Relaxed point defects in C (R-3m)

Each is one defect in a periodic cell, named by the atoms that it adds and removes. Nearby atoms may have rearranged, and its site needn't be the most stable one. Unless it was free, the lattice is the bulk crystal's, which may come from another functional.

Te in place of one C atom (C59Te, charge -4), loosely relaxed in r2SCAN+rVV10:
60
Lattice="-4.5752 -7.9244 0 -9.1504 0 0 -4.5752 -2.6415 -8.1698" pbc="T T T"
C -8.636 -6.507 -7.354
C -7.908 -5.286 -7.365
C -10.043 -6.455 -7.304
C -10.669 -5.192 -7.271
C -9.927 -3.955 -7.276
C -8.544 -4.018 -7.279
C -8.235 -7.696 -6.617
C -6.694 -5.185 -6.629
C -10.483 -7.586 -6.47
C -10.604 -2.99 -6.451
C -11.79 -4.987 -6.42
C -7.744 -3.137 -6.435
C -6.329 -6.383 -6.074
C -9.344 -8.345 -5.978
C -6.567 -3.868 -5.959
C -7.153 -7.481 -5.789
C -11.728 -3.658 -5.846
C -8.399 -2.182 -5.665
C -11.495 -7.36 -5.582
C -9.821 -2.183 -5.609
C -11.928 -6.014 -5.479
C -5.919 -3.517 -4.759
C -9.271 -8.958 -4.711
Te -14.15 -6.542 -4.641
C -12.147 -3.385 -4.574
C -7.203 -7.875 -4.404
C -11.647 -8.094 -4.28
C -10.219 -1.928 -4.254
C -7.876 -1.69 -4.347
C -12.035 -5.708 -4.112
C -10.43 -8.937 -3.767
C -8.021 -8.926 -3.837
C -5.197 -4.529 -3.847
C -6.584 -2.441 -3.832
C -12.7 -4.456 -3.688
C -11.588 -2.291 -3.735
C -6.474 -7.159 -3.509
C -9.089 -1.788 -3.469
C -12.016 -6.918 -3.369
C -6.07 -4.474 -2.601
C -6.774 -3.243 -2.587
C -9.908 -8.378 -2.452
C -8.523 -8.421 -2.465
C -11.388 -3.01 -2.371
C -12.084 -4.23 -2.341
C -6.563 -6.968 -2.149
C -9.025 -2.226 -2.137
C -11.779 -6.756 -2.008
C -6.516 -5.547 -1.777
C -7.874 -3.021 -1.75
C -7.765 -7.557 -1.64
C -10.587 -7.457 -1.593
C -11.695 -5.356 -1.568
C -10.191 -2.903 -1.632
C -7.667 -5.333 -0.952
C -8.426 -6.555 -0.872
C -8.327 -4.102 -0.936
C -9.753 -4.045 -0.875
C -9.816 -6.512 -0.839
C -10.486 -5.237 -0.835

Te in place of one C atom (C59Te, charge -3, atomic moments summing to 0.5 μB), loosely relaxed in r2SCAN+rVV10:
60
Lattice="-4.5752 -7.9244 0 -9.1504 0 0 -4.5752 -2.6415 -8.1698" pbc="T T T"
C -8.652 -6.498 -7.366
C -7.927 -5.275 -7.374
C -10.059 -6.451 -7.31
C -10.682 -5.186 -7.272
C -8.553 -4.004 -7.282
C -9.939 -3.942 -7.276
C -8.249 -7.681 -6.622
C -6.717 -5.181 -6.633
C -10.498 -7.581 -6.478
C -11.784 -4.986 -6.4
C -7.753 -3.12 -6.443
C -10.599 -2.989 -6.433
C -6.37 -6.353 -6.052
C -9.357 -8.343 -5.992
C -6.572 -3.853 -5.971
C -7.178 -7.474 -5.788
C -11.734 -3.651 -5.842
C -8.4 -2.171 -5.664
C -11.497 -7.359 -5.579
C -9.82 -2.171 -5.601
C -11.922 -6.013 -5.467
C -5.958 -3.541 -4.758
C -9.277 -8.909 -4.709
Te -14.144 -6.537 -4.673
C -12.115 -3.397 -4.554
C -7.203 -7.891 -4.415
C -11.653 -8.097 -4.278
C -7.872 -1.685 -4.344
C -10.212 -1.926 -4.242
C -12.044 -5.716 -4.101
C -5.201 -4.531 -3.862
C -10.43 -8.926 -3.771
C -8.032 -8.924 -3.846
C -6.581 -2.444 -3.838
C -12.692 -4.457 -3.678
C -11.567 -2.308 -3.723
C -6.452 -7.194 -3.521
C -9.079 -1.793 -3.46
C -12.014 -6.918 -3.358
C -6.061 -4.475 -2.609
C -6.761 -3.241 -2.587
C -9.909 -8.385 -2.45
C -8.523 -8.43 -2.471
C -11.376 -3.015 -2.359
C -12.079 -4.235 -2.328
C -6.564 -6.973 -2.173
C -9.013 -2.235 -2.133
C -11.778 -6.761 -1.998
C -6.504 -5.553 -1.793
C -7.763 -7.563 -1.656
C -7.86 -3.026 -1.748
C -10.58 -7.463 -1.592
C -11.687 -5.361 -1.559
C -10.179 -2.911 -1.625
C -7.653 -5.342 -0.963
C -8.415 -6.564 -0.882
C -9.74 -4.054 -0.868
C -8.312 -4.112 -0.938
C -9.805 -6.52 -0.838
C -10.475 -5.244 -0.827

Te in place of one C atom (C59Te, charge -1, atomic moments summing to 0.5 μB), loosely relaxed in r2SCAN+rVV10:
60
Lattice="-4.5752 -7.9244 0 -9.1504 0 0 -4.5752 -2.6415 -8.1698" pbc="T T T"
C -8.433 -6.496 -7.259
C -7.738 -5.262 -7.331
C -9.869 -6.499 -7.243
C -10.577 -5.289 -7.248
C -9.86 -4.032 -7.234
C -8.462 -4.029 -7.244
C -6.491 -5.116 -6.639
C -7.968 -7.625 -6.478
C -11.749 -5.138 -6.461
C -10.32 -7.593 -6.432
C -10.57 -3.11 -6.427
C -7.727 -3.109 -6.42
C -6.007 -6.277 -5.961
C -6.474 -3.728 -5.98
C -9.141 -8.289 -5.905
C -11.758 -3.791 -5.907
C -6.764 -7.488 -5.773
C -11.467 -7.455 -5.682
C -12.141 -6.208 -5.649
C -9.856 -2.211 -5.646
C -8.447 -2.207 -5.632
C -9.155 -8.866 -4.667
C -12.272 -3.515 -4.684
C -5.979 -3.349 -4.693
C -6.603 -8.235 -4.355
C -11.669 -8.147 -4.374
C -10.412 -1.673 -4.366
C -12.625 -5.986 -4.331
C -7.925 -1.623 -4.349
Te -6.811 -5.617 -4.231
C -7.925 -8.953 -3.798
C -10.398 -8.881 -3.802
C -12.945 -4.602 -3.827
C -11.712 -2.414 -3.811
C -6.646 -2.336 -3.79
C -5.294 -4.311 -3.712
C -12.21 -7.031 -3.517
C -9.173 -1.705 -3.503
C -6.028 -7.255 -3.352
C -8.452 -8.387 -2.483
C -9.853 -8.345 -2.513
C -12.2 -4.382 -2.517
C -11.51 -3.16 -2.525
C -6.836 -3.073 -2.469
C -6.039 -4.244 -2.375
C -9.192 -2.285 -2.286
C -11.792 -6.82 -2.196
C -6.515 -6.91 -2.085
C -10.366 -2.981 -1.752
C -8.015 -2.978 -1.758
C -10.588 -7.454 -1.719
C -11.756 -5.45 -1.736
C -6.522 -5.42 -1.65
C -7.732 -7.522 -1.608
C -9.899 -4.06 -0.955
C -9.861 -6.512 -0.914
C -8.466 -6.53 -0.885
C -10.586 -5.274 -0.933
C -7.741 -5.27 -0.921
C -8.453 -4.059 -0.948
